Relaxed point defects in InGaF4 (Cmcm)

Each is one defect in a periodic cell, named by the atoms that it adds and removes. Nearby atoms may have rearranged, and its site needn't be the most stable one. Unless it was free, the lattice is the bulk crystal's, which may come from another functional.

One F vacancy (F39Ga10In10, charge +1), relaxed in r2SCAN:
59
Lattice="-1.9147 -6.5858 -7.5025 -1.9147 6.5858 -7.5025 7.6588 0 -7.5025" pbc="T T T"
F 3.46 -1.625 -19.369
F 4.185 1.703 -18.686
F 1.967 0.365 -18.595
Ga 3.844 -0.062 -18.549
F -0.013 -0.395 -16.876
In 3.899 -3.58 -16.838
F 3.994 -0.588 -16.795
F 3.816 1.668 -15.532
F 0.177 1.869 -15.379
F 5.379 -4.895 -15.08
F -1.972 0.353 -15.121
F 1.893 -0.17 -15.043
Ga -0.023 0.047 -15.016
Ga 3.818 -0.061 -14.903
F 5.755 -0.126 -14.726
F -0.307 -1.739 -14.609
F 3.81 -1.873 -14.519
In 1.891 -3.042 -13.119
In 5.745 -2.844 -13.129
F 0.047 0.433 -13.116
F 3.624 0.509 -13.097
In 0.017 3.544 -13.147
In 3.757 3.589 -13.128
F 3.562 -1.737 -11.643
F 2.24 4.849 -11.635
F 0.306 -1.8 -11.544
F -1.953 -0.38 -11.473
F 5.74 -0.109 -11.53
Ga 1.938 -6.539 -11.233
Ga -0.028 -0.004 -11.24
Ga 3.816 0.051 -11.236
F 1.885 0.323 -10.978
F 1.729 -4.716 -10.875
F 4.011 1.865 -10.856
F -0.34 1.775 -10.833
In -0.018 -3.523 -9.452
F -0.222 -0.421 -9.359
F 4.061 -0.42 -9.39
In 1.915 2.831 -9.393
In -1.981 3.014 -9.424
In 3.84 -3.556 -9.318
F 4.184 1.773 -7.915
F -0.191 1.863 -7.892
F 1.951 0.333 -7.777
Ga 3.858 -0.004 -7.51
Ga 0.021 0.051 -7.513
F 5.785 -0.392 -7.267
F 3.523 -1.798 -7.204
F 0.29 -1.737 -7.115
F -1.545 4.908 -6.962
F 0.214 0.512 -5.657
F 3.792 0.431 -5.632
In 0.06 3.576 -5.647
F 0.016 -1.866 -4.239
Ga 0.018 -0.054 -3.852
F 1.94 -0.178 -3.718
F 0.024 1.681 -3.238
F -0.168 -0.572 -1.965
Ga -0.015 -0.075 -0.205

One In vacancy (F40Ga10In9, charge -1), relaxed in r2SCAN:
59
Lattice="-1.9147 -6.5858 -7.5025 -1.9147 6.5858 -7.5025 7.6588 0 -7.5025" pbc="T T T"
F 3.785 0.301 -20.632
F 3.982 -1.958 -19.129
F 1.885 -0.415 -18.837
Ga 3.803 -0.126 -18.772
F 3.609 1.666 -18.36
F -0.043 -0.514 -16.885
F 3.871 -0.499 -16.875
In 3.942 -3.55 -16.787
F -0.409 1.732 -15.463
F 4.132 1.787 -15.34
F 1.906 0.397 -15.193
Ga 0.018 -0.012 -15.027
Ga 3.813 -0.004 -14.993
F 5.722 -0.306 -14.895
F -1.889 -0.428 -14.845
F 0.366 -1.788 -14.642
F 3.435 -1.751 -14.581
F 5.536 4.665 -14.64
F 0.1 0.481 -13.161
In -0.069 3.556 -13.157
In 3.698 3.579 -13.197
In 1.982 -3.033 -13.095
F 3.751 0.458 -13.107
F 0.16 -1.692 -11.684
F 1.554 4.814 -11.654
F 3.514 -1.775 -11.548
F 5.76 -0.315 -11.344
F -1.923 -0.009 -11.34
Ga 0.013 0.095 -11.27
Ga 3.864 0.02 -11.245
F 1.934 0.357 -11.094
F -0.153 1.902 -10.875
F 2.318 -4.848 -10.787
F 4.145 1.817 -10.849
In 3.908 -3.529 -9.565
In -2.037 3.057 -9.475
F -0.08 -0.372 -9.404
F 3.876 -0.385 -9.363
In 1.905 2.886 -9.356
In -0.068 -3.517 -9.195
F -1.616 -4.899 -7.886
F -0.284 1.816 -7.905
F 3.891 1.914 -7.927
F 1.896 0.298 -7.633
Ga -0.043 0.008 -7.515
Ga 3.831 0.103 -7.505
F 5.768 0.12 -7.539
Ga -1.884 6.489 -7.491
F 0.288 -1.792 -7.219
F 3.783 -1.687 -7.082
F 0.046 0.457 -5.653
F 3.804 0.488 -5.613
In 0.099 3.596 -5.553
F 0.381 -1.754 -4.174
Ga 0.01 0.001 -3.77
Ga 3.807 -0.004 -3.738
F 1.92 0.412 -3.638
F -0.315 1.789 -3.414
F 0.026 -0.482 -1.886

One interstitial F atom (F41Ga10In10, charge -1), relaxed in r2SCAN:
61
Lattice="-1.9147 -6.5858 -7.5025 -1.9147 6.5858 -7.5025 7.6588 0 -7.5025" pbc="T T T"
F 3.673 0.467 -20.631
F 3.4 -1.714 -19.07
Ga 3.799 0.05 -18.748
F 1.888 0.433 -18.527
F 4.111 1.834 -18.327
In 3.83 -3.649 -16.89
F -0.118 -0.433 -16.894
F 3.825 -0.407 -16.885
F 0.123 1.742 -15.392
F 3.557 1.84 -15.444
Ga 5.72 -6.509 -15.029
F 1.941 -0.214 -14.951
Ga 0 -0.062 -14.984
Ga 3.857 0.054 -15.022
F -1.935 -0.02 -14.882
F -0.053 -1.889 -14.654
F 4.236 -1.714 -14.697
F 5.415 4.892 -14.694
In 1.892 -3.246 -13.127
In 5.585 -3.034 -13.118
F -0.004 0.396 -13.13
F 3.987 0.469 -13.136
In 3.974 3.539 -13.146
In 0 3.815 -13.12
F 2.192 4.839 -11.686
F 0.072 -1.887 -11.614
F 4.155 -1.684 -11.557
F 1.934 0.008 -11.378
Ga 1.925 -6.559 -11.271
F -1.946 -0.24 -11.314
Ga -0.001 -0.062 -11.274
Ga 3.855 0.09 -11.232
F 5.784 0.327 -10.958
F 1.604 -4.779 -10.887
F -0.156 1.739 -10.871
F 3.747 1.892 -10.825
In 3.782 -3.594 -9.38
In 0.031 -3.48 -9.41
F 0.116 -0.434 -9.367
F 3.61 -0.384 -9.366
In -1.862 2.98 -9.376
In 1.882 3.113 -9.311
F -1.818 -4.707 -7.931
F 0.292 1.816 -7.883
F 3.564 1.829 -7.901
F 5.708 0.32 -7.802
F -1.891 0.424 -7.737
Ga -0.009 0.037 -7.487
Ga 3.814 0.024 -7.51
F 4.047 -1.782 -7.158
F 1.903 -0.281 -7.229
F -0.269 -1.739 -7.068
F 4.074 0.458 -5.65
F -0.243 0.465 -5.606
F 1.916 2.28 -5.646
In 0.046 3.375 -5.603
F -0.219 -1.778 -4.107
F 1.928 -0.295 -4.032
Ga 0.018 0.026 -3.748
F 0.283 1.826 -3.355
F 0.216 -0.393 -1.892

One interstitial Ga atom (F40Ga11In10, charge +1), relaxed in r2SCAN:
61
Lattice="-1.9147 -6.5858 -7.5025 -1.9147 6.5858 -7.5025 7.6588 0 -7.5025" pbc="T T T"
F 3.637 0.498 -20.625
F 3.687 -1.696 -19.118
Ga 3.789 0.113 -18.724
F 1.876 0.314 -18.537
F 4 1.918 -18.32
In 3.888 -3.728 -16.895
F 3.836 -0.372 -16.878
F -0.153 -0.411 -16.848
F -0.067 1.824 -15.389
F 3.685 1.919 -15.43
Ga 5.703 -6.528 -15.013
Ga -0.017 0.021 -14.973
Ga 3.876 0.112 -15.03
F 1.932 0.001 -14.94
F -1.958 -0.127 -14.757
F 4.005 -1.689 -14.623
F 5.471 4.857 -14.61
F 0.06 -1.777 -14.542
In -0.055 3.595 -13.2
In 5.743 -3.135 -13.136
In 2.14 -2.538 -13.074
F 4.009 0.51 -13.131
F 0.005 0.554 -13.122
In 3.859 3.46 -13.126
F -0.084 -1.79 -11.722
F 4.102 -1.731 -11.663
F 2.199 4.718 -11.569
F 1.95 -0.195 -11.511
F -1.926 0 -11.324
Ga 0.016 0.014 -11.279
Ga 3.862 0.055 -11.247
Ga 1.909 6.513 -11.244
F 1.558 -4.868 -10.995
F 5.76 0.278 -10.956
F 0.11 1.801 -10.83
F 3.619 1.823 -10.78
In 0.029 -3.541 -9.522
In 1.882 3.154 -9.469
In 3.764 -3.643 -9.431
F 0.148 -0.462 -9.412
F 3.616 -0.501 -9.405
In -1.864 3.023 -9.358
F -1.795 -4.744 -7.958
F 5.7 0.26 -7.807
F 3.391 1.628 -7.774
F -1.86 0.318 -7.724
F 0.489 1.629 -7.745
Ga 3.845 -0.171 -7.548
Ga -0.02 -0.143 -7.526
F 4.135 -1.969 -7.236
F -0.292 -1.923 -7.175
F 1.918 -0.493 -7.208
Ga 1.954 1.966 -5.974
F 3.997 0.239 -5.661
F -0.166 0.254 -5.616
In -0.207 4.01 -5.595
F -0.301 -1.895 -4.002
F 1.906 -0.391 -4.006
Ga -0.005 -0.085 -3.719
F 0.27 1.725 -3.414
F 0.204 -0.459 -1.851

One interstitial In atom (F40Ga10In11, charge +1), relaxed in r2SCAN:
61
Lattice="-1.9147 -6.5858 -7.5025 -1.9147 6.5858 -7.5025 7.6588 0 -7.5025" pbc="T T T"
F 3.751 0.69 -20.599
F 3.614 -1.646 -19.174
Ga 3.868 0.137 -18.753
F 1.949 0.362 -18.593
F 4.164 1.919 -18.312
In 3.809 -3.57 -16.869
F 4.05 -0.358 -16.913
F -0.111 -0.235 -16.874
F -0.296 1.981 -15.404
F 1.937 0.405 -15.266
F 4.104 1.824 -15.327
Ga 5.71 -6.429 -14.959
Ga 3.819 0.026 -15.049
Ga 0.034 0.196 -15.035
F -1.911 -0.151 -14.753
F 5.788 -0.178 -14.819
F 3.609 -1.762 -14.706
F 0.247 -1.612 -14.658
F 5.395 5.009 -14.447
In 1.99 -3.087 -13.181
In 5.698 -2.971 -13.189
In -1.666 -2.225 -13.162
F 0.203 0.642 -13.159
In 6.002 1.996 -13.189
F 3.704 0.336 -13.119
In 0.118 3.562 -13.136
In 3.599 3.817 -12.947
F 0.352 -1.616 -11.796
F -1.85 -0.163 -11.557
F 1.96 5.015 -11.594
F 3.443 -1.849 -11.545
F 5.766 -0.491 -11.487
Ga 0.088 0.137 -11.276
Ga 1.921 -6.356 -11.233
Ga 3.834 -0.075 -11.225
F 1.969 0.419 -10.98
F 1.926 -4.537 -10.872
F 4.315 1.677 -10.897
F -0.243 1.901 -10.872
In -0.1 -3.518 -9.532
F -0.122 -0.48 -9.456
In 3.895 -3.556 -9.368
F 4.002 -0.493 -9.376
In -1.855 3.131 -9.276
In 1.769 3.061 -9.281
F 3.445 1.804 -8.032
F -1.604 -4.666 -7.89
F 0.168 1.585 -7.838
F 1.987 -0.407 -7.574
Ga 0.085 -0.243 -7.567
F 5.737 0.574 -7.612
Ga 3.862 0.073 -7.535
F -0.026 -2.074 -7.261
F 4.246 -1.677 -7.107
F 3.823 0.549 -5.651
F 0.148 0.092 -5.643
F 0.305 -1.991 -3.975
Ga 0.043 -0.181 -3.704
F 1.901 0.253 -3.677
F -0.38 1.613 -3.495
F 0.006 -0.413 -1.802

F in place of one In atom (F41Ga10In9, charge -2), relaxed in r2SCAN:
60
Lattice="-1.9147 -6.5858 -7.5025 -1.9147 6.5858 -7.5025 7.6588 0 -7.5025" pbc="T T T"
F 3.823 0.406 -20.636
F 4.131 -1.835 -19.135
F 1.904 -0.419 -18.912
Ga 3.813 -0.045 -18.768
F 3.469 1.722 -18.33
In 3.851 -3.561 -16.87
F -0.009 -0.578 -16.885
F 3.881 -0.444 -16.889
F -0.362 1.678 -15.51
F 4.086 1.809 -15.358
F 1.907 0.376 -15.22
Ga 0.032 -0.056 -15.014
Ga 3.818 0.016 -14.99
F 5.726 -0.221 -14.886
F -1.908 -0.416 -14.847
F 3.441 -1.742 -14.686
F 0.276 -1.829 -14.611
F 5.436 4.758 -14.638
F 0.152 0.461 -13.159
In 3.76 -3.537 -13.145
F 5.758 -2.67 -13.119
F 3.714 0.394 -13.101
In 3.514 3.701 -13.091
F -0.133 -1.67 -11.678
F 1.632 4.772 -11.67
F 3.576 -1.837 -11.458
F 5.762 -0.218 -11.368
Ga 0.008 0.123 -11.268
F -1.942 0.295 -11.275
Ga 3.85 -0.026 -11.231
Ga 1.878 6.54 -11.25
F 1.925 0.171 -11.069
F 4.048 1.788 -10.847
F 0.049 1.916 -10.812
F 2.286 -4.902 -10.747
In 0.039 -3.589 -9.427
F -0.145 -0.384 -9.414
In -1.94 3.025 -9.391
In 1.913 2.992 -9.357
In 3.799 -3.593 -9.322
F 3.96 -0.387 -9.342
F -1.554 -4.858 -7.933
F -0.233 1.796 -7.913
F 3.783 1.924 -7.949
F 1.897 0.201 -7.695
Ga -0.027 -0.019 -7.527
Ga 3.817 0.13 -7.491
F 5.768 0.3 -7.5
Ga -1.901 6.548 -7.499
F 0.271 -1.825 -7.297
F 3.948 -1.661 -7.072
F 0.11 0.409 -5.659
In 0.283 3.702 -5.655
In 0.103 -3.525 -5.613
F 3.679 0.481 -5.602
F 0.41 -1.727 -4.079
Ga 0.01 0.025 -3.771
F 1.921 0.402 -3.544
F -0.261 1.821 -3.411
F -0.045 -0.435 -1.875

F in place of one In atom (F41Ga10In9, charge -1, atomic moments summing to 0.7 μB), loosely relaxed in r2SCAN:
60
Lattice="-1.9147 -6.5858 -7.5025 -1.9147 6.5858 -7.5025 7.6588 0 -7.5025" pbc="T T T"
F 3.82 0.422 -20.636
F 4.149 -1.814 -19.121
F 1.896 -0.431 -18.917
Ga 3.803 -0.027 -18.757
F 3.379 1.716 -18.308
In 3.845 -3.56 -16.963
F -0.007 -0.481 -16.887
F 3.86 -0.463 -16.865
F -0.383 1.738 -15.433
F 4.121 1.784 -15.355
F 1.916 0.388 -15.184
Ga 0.029 -0.024 -15.003
Ga 3.828 -0.008 -14.979
F 5.731 -0.295 -14.861
F -1.903 -0.423 -14.846
F 0.303 -1.796 -14.621
F 3.466 -1.779 -14.609
F 5.416 4.779 -14.647
In 3.696 -3.478 -13.109
F 5.792 -3.155 -13.116
F 3.724 0.387 -13.1
F 0.081 0.516 -13.15
In 3.519 3.733 -13.055
F -0.169 -1.638 -11.689
F 1.597 4.805 -11.663
F 3.588 -1.866 -11.515
F 5.756 -0.296 -11.395
Ga -0.007 0.142 -11.252
Ga 3.845 -0.036 -11.238
F -1.965 0.372 -11.247
F 1.921 0.159 -11.092
F 4.087 1.771 -10.851
F 0.04 1.952 -10.867
F 2.305 -4.846 -10.823
In 0.003 -3.631 -9.535
F -0.133 -0.385 -9.403
F 3.949 -0.392 -9.357
In 1.911 3.048 -9.365
In -1.953 3.039 -9.285
In 3.818 -3.64 -9.214
F -1.48 -4.861 -7.958
F -0.267 1.783 -7.907
F 3.783 1.957 -7.912
F 1.899 0.183 -7.669
Ga -0.023 -0.025 -7.523
Ga 3.827 0.15 -7.511
F 5.785 0.375 -7.527
Ga -1.894 6.568 -7.509
F 0.257 -1.853 -7.247
F 3.984 -1.629 -7.066
F 0.1 0.39 -5.658
In 0.282 3.732 -5.687
In 0.232 -3.462 -5.641
F 3.751 0.534 -5.615
F 0.386 -1.768 -4.139
Ga -0.001 -0.001 -3.778
Ga 3.796 -0.015 -3.765
F 1.91 0.411 -3.581
F -0.301 1.79 -3.407
F -0.027 -0.459 -1.895

Ga in place of one F atom (F39Ga11In10, charge +2), loosely relaxed in r2SCAN:
60
Lattice="-1.9147 -6.5858 -7.5025 -1.9147 6.5858 -7.5025 7.6588 0 -7.5025" pbc="T T T"
F 3.808 0.218 -20.601
F 4.017 -2.128 -19.123
Ga 3.881 -0.343 -18.811
F 2.013 -0.112 -18.734
In 4.004 -3.802 -16.861
F 0.005 -0.485 -16.855
F 3.864 -0.33 -16.929
In 1.828 2.946 -16.102
F -0.288 1.809 -15.424
F 4.15 1.789 -15.335
F 1.918 0.472 -15.133
Ga -0.01 0.014 -14.996
Ga 3.816 0 -14.993
F -1.874 -0.409 -14.885
F 5.707 -0.425 -14.868
F 3.424 -1.777 -14.69
F 5.647 4.572 -14.696
F 0.457 -1.74 -14.591
In 6.012 -2.823 -13.682
In 1.915 -3.054 -13.37
F 3.781 0.427 -13.113
F 0.002 0.527 -13.144
In 3.851 3.421 -13.083
In -0.003 3.549 -12.936
F -0.263 -1.688 -11.683
F 3.784 -1.769 -11.559
F 1.978 4.679 -11.572
Ga 4.082 -3.869 -11.483
Ga -0.049 0.089 -11.267
F 1.874 0.05 -11.218
Ga 3.797 0.055 -11.213
F 5.724 0.065 -11.218
F -2.044 0.329 -11.237
Ga 1.923 6.498 -11.23
F 0.018 1.903 -10.854
F 3.816 1.9 -10.872
F 2.032 -4.864 -10.803
In 0.046 -3.507 -9.597
F -0.114 -0.376 -9.402
In -2.029 3.038 -9.402
In 1.897 2.996 -9.413
F 3.801 -0.322 -9.341
F -1.684 -4.971 -7.884
F -0.448 1.816 -7.918
F 3.976 1.945 -7.773
F 1.884 0.394 -7.582
F 5.756 -0.029 -7.537
Ga -0.018 0.051 -7.541
Ga 3.815 0.096 -7.48
Ga -1.887 6.4 -7.529
F 0.284 -1.758 -7.187
F 3.615 -1.711 -7.104
F -0.033 0.48 -5.667
In 0.212 3.403 -5.75
F 3.888 0.42 -5.583
F -0.07 -1.816 -4.325
F 1.93 -0.097 -3.807
Ga -0.009 -0.04 -3.795
F 0.08 1.777 -3.397
F 0.04 -0.559 -1.93
